Relaxed structures from a DFT study of the aqueous cleavage of the Si-Si bond of Si(OSiH3)(SiH3)(OH)-SiH3 (a cluster model of silicon with oxygen) by OH⁻; 3 further explicit waters

They can include metastable forms and fragments. Learned potentials proposed many of the starting structures.

The reactants' complex (17 H, 6 O and 4 Si atoms, charge -1, singlet), relaxed in B3LYP-D4 in a continuum of water:
27
pbc="F F F"
O 0.65 0.614 -0.094
Si -0.657 0.436 0.823
Si -0.176 0.739 3.114
O -1.277 -1.115 0.723
Si -1.512 -2.335 -0.352
Si -2.394 1.869 0.105
O 2.351 -1.433 -0.259
O 2.674 2.111 0.801
O 0.308 0.789 -2.712
O 1.614 -1.693 -2.963
H 1.704 -0.676 -0.147
H 0.204 2.149 3.407
H -1.346 0.41 3.977
H 0.957 -0.129 3.546
H -2.712 -3.099 0.066
H -1.724 -1.797 -1.719
H -0.339 -3.243 -0.365
H -2.792 1.566 -1.301
H -1.978 3.3 0.149
H -3.618 1.74 0.947
H 2.001 -2.144 0.299
H 1.916 1.552 0.468
H 3.342 1.471 1.084
H -0.648 0.734 -2.859
H 0.415 0.755 -1.713
H 1.113 -0.847 -2.995
H 1.923 -1.724 -2.03

The products' complex (17 H, 6 O and 4 Si atoms, charge -1, singlet), relaxed in B3LYP-D4 in a continuum of water:
27
pbc="F F F"
O -1.072 -0.99 1.088
Si -1.039 0.419 0.21
Si -3.214 1.31 0.167
O -0.159 1.464 1.161
Si 0.501 1.644 2.651
Si 2.975 -0.58 0.036
O -0.427 0.278 -1.25
O -1.06 -3.327 -0.332
O 0.043 -1.992 -2.41
O 1.099 2.192 -2.239
H -1.121 -1.845 0.591
H -3.788 1.501 1.531
H -4.162 0.427 -0.574
H -3.261 2.642 -0.504
H 1.445 0.542 2.961
H -0.558 1.667 3.693
H 1.236 2.932 2.679
H 4.326 -0.946 0.533
H 2.881 -0.927 -1.404
H 1.954 -1.332 0.798
H 2.774 0.878 0.212
H -1.94 -3.63 -0.605
H -0.652 -2.94 -1.152
H 1.005 -2.098 -2.451
H -0.108 -1.09 -1.966
H 1.799 2.333 -1.585
H 0.523 1.47 -1.839

An intermediate (17 H, 6 O and 4 Si atoms, charge -1, singlet), relaxed in B3LYP-D4 in a continuum of water:
27
pbc="F F F"
O 1.985 -0.161 0.699
Si 0.562 0.319 -0.118
Si 0.187 2.642 -0.366
O 1.446 0.173 -1.699
Si 1.315 0.612 -3.255
Si -0.949 -1.299 -0.932
O -0.319 0.349 1.493
O -0.884 -1.906 2.862
O -2.94 1.101 1.482
O 1.699 -2.639 1.989
H 2.724 -0.245 0.076
H 1.084 3.319 -1.35
H -1.208 2.928 -0.817
H 0.349 3.368 0.93
H 2.517 1.372 -3.699
H 0.124 1.476 -3.493
H 1.186 -0.58 -4.139
H -2.114 -1.67 -0.077
H -0.218 -2.57 -1.223
H -1.513 -0.856 -2.243
H 0.117 0.898 2.165
H -1.632 -2.34 2.426
H -0.729 -1.071 2.342
H -1.992 0.813 1.482
H -3.443 0.281 1.591
H 1.861 -1.78 1.539
H 0.787 -2.535 2.337

An intermediate (17 H, 6 O and 4 Si atoms, charge -1, singlet), relaxed in B3LYP-D4 in a continuum of water:
27
pbc="F F F"
O -0.82 -0.933 -0.427
Si 0.311 -0.202 -1.376
Si 0.779 -1.422 -3.314
O -0.367 1.226 -1.822
Si -0.497 2.851 -1.608
Si 0.302 -3.066 1.74
O -2.456 0.803 0.919
O 1.635 0.343 2.071
O 1.713 0.032 -0.569
O -0.504 2.012 2.399
H -0.507 -1.672 0.219
H 1.797 -0.731 -4.153
H 1.301 -2.771 -2.968
H -0.451 -1.597 -4.133
H 0.174 3.266 -0.352
H -1.932 3.213 -1.546
H 0.135 3.545 -2.756
H 1.425 -4.045 1.41
H -0.476 -3.972 2.689
H 1.063 -2.299 2.83
H -3.082 0.302 1.463
H 0.853 0.931 2.232
H 1.365 -0.538 2.393
H 1.695 0.163 0.425
H -1.241 1.606 1.874
H -1.931 0.123 0.431
H -0.286 2.831 1.928
